Relaxed point defects in Ti2Pd5Tc (Pmmm)

Each is one defect in a periodic cell, named by the atoms that it adds and removes. Nearby atoms may have rearranged, and its site needn't be the most stable one. Unless it was free, the lattice is the bulk crystal's, which may come from another functional.

One Ti vacancy (Pd60Tc12Ti23, net moment 1.6 μB), relaxed in r2SCAN:
95
Lattice="3.8776 -7.9158 0 7.7553 7.9158 0 19.3882 11.8737 15.3675" pbc="T T T"
Pd 3.876 -5.935 0.01
Tc 5.814 -3.958 0.006
Pd 3.875 -1.961 0.001
Pd 7.754 -1.968 0.002
Tc 1.902 0.003 0.043
Tc 5.816 0 0.003
Tc 9.732 -0.004 0.044
Pd 3.879 1.969 0.002
Pd 7.757 1.961 0
Tc 5.818 3.958 0.005
Tc 9.694 3.958 0.006
Pd 7.757 5.936 0.01
Ti 7.755 -3.957 1.839
Ti 7.782 3.945 1.849
Ti 11.605 3.973 1.85
Pd 5.814 -1.973 1.916
Pd 9.701 -1.98 1.916
Ti 3.884 0.004 1.865
Ti 7.748 -0.003 1.865
Pd 5.818 1.973 1.916
Pd 9.7 1.969 1.918
Pd 13.564 1.978 1.915
Pd 9.688 5.947 1.918
Pd 7.759 -1.976 3.837
Pd 9.707 -0.001 3.839
Pd 13.559 0.001 3.84
Pd 7.757 1.975 3.841
Pd 11.635 1.996 3.833
Pd 5.81 3.949 3.84
Pd 9.694 3.958 3.846
Pd 13.579 3.967 3.84
Pd 7.753 5.921 3.832
Pd 11.632 5.94 3.841
Pd 13.571 7.916 3.843
Pd 11.629 9.892 3.837
Ti 11.633 -0.001 5.822
Pd 9.696 1.98 5.766
Pd 13.572 1.98 5.765
Ti 11.64 3.936 5.81
Ti 7.75 3.979 5.809
Ti 15.512 3.956 5.839
Pd 9.692 5.938 5.766
Pd 13.574 5.943 5.769
Pd 17.45 5.937 5.764
Ti 11.597 7.914 5.804
Ti 15.549 7.916 5.803
Pd 13.57 9.888 5.767
Tc 13.567 -0.001 7.681
Pd 15.512 1.973 7.682
Tc 13.572 3.957 7.679
Tc 17.449 3.959 7.679
Pd 11.633 5.935 7.678
Pd 15.512 5.942 7.681
Pd 19.387 5.941 7.684
Tc 13.572 7.915 7.679
Tc 17.453 7.919 7.681
Pd 15.509 9.895 7.678
Pd 19.389 9.891 7.685
Tc 17.449 11.875 7.673
Ti 15.511 3.957 9.524
Ti 19.386 3.962 9.525
Ti 15.507 7.919 9.528
Ti 19.387 7.918 9.538
Ti 23.268 7.912 9.531
Ti 19.387 11.872 9.525
Pd 17.45 1.974 9.598
Pd 13.573 5.939 9.596
Pd 17.448 5.941 9.601
Pd 21.326 5.939 9.599
Pd 17.444 9.897 9.597
Pd 21.331 9.889 9.601
Pd 19.386 1.978 11.528
Pd 17.449 3.957 11.527
Pd 19.387 5.938 11.529
Pd 17.451 7.922 11.535
Pd 21.327 7.915 11.543
Pd 25.203 7.91 11.536
Pd 19.389 9.9 11.522
Pd 23.268 9.892 11.529
Pd 17.447 11.874 11.522
Pd 21.329 11.873 11.521
Pd 19.388 13.848 11.522
Pd 23.267 13.853 11.528
Pd 21.327 5.917 13.457
Ti 23.262 7.886 13.55
Pd 17.452 9.913 13.457
Pd 21.327 9.916 13.456
Pd 25.202 9.889 13.457
Ti 19.388 11.874 13.521
Ti 23.285 11.875 13.512
Ti 27.127 11.872 13.513
Pd 21.325 13.835 13.457
Pd 25.208 13.859 13.456
Ti 23.266 15.831 13.533
Ti 19.394 7.944 13.55
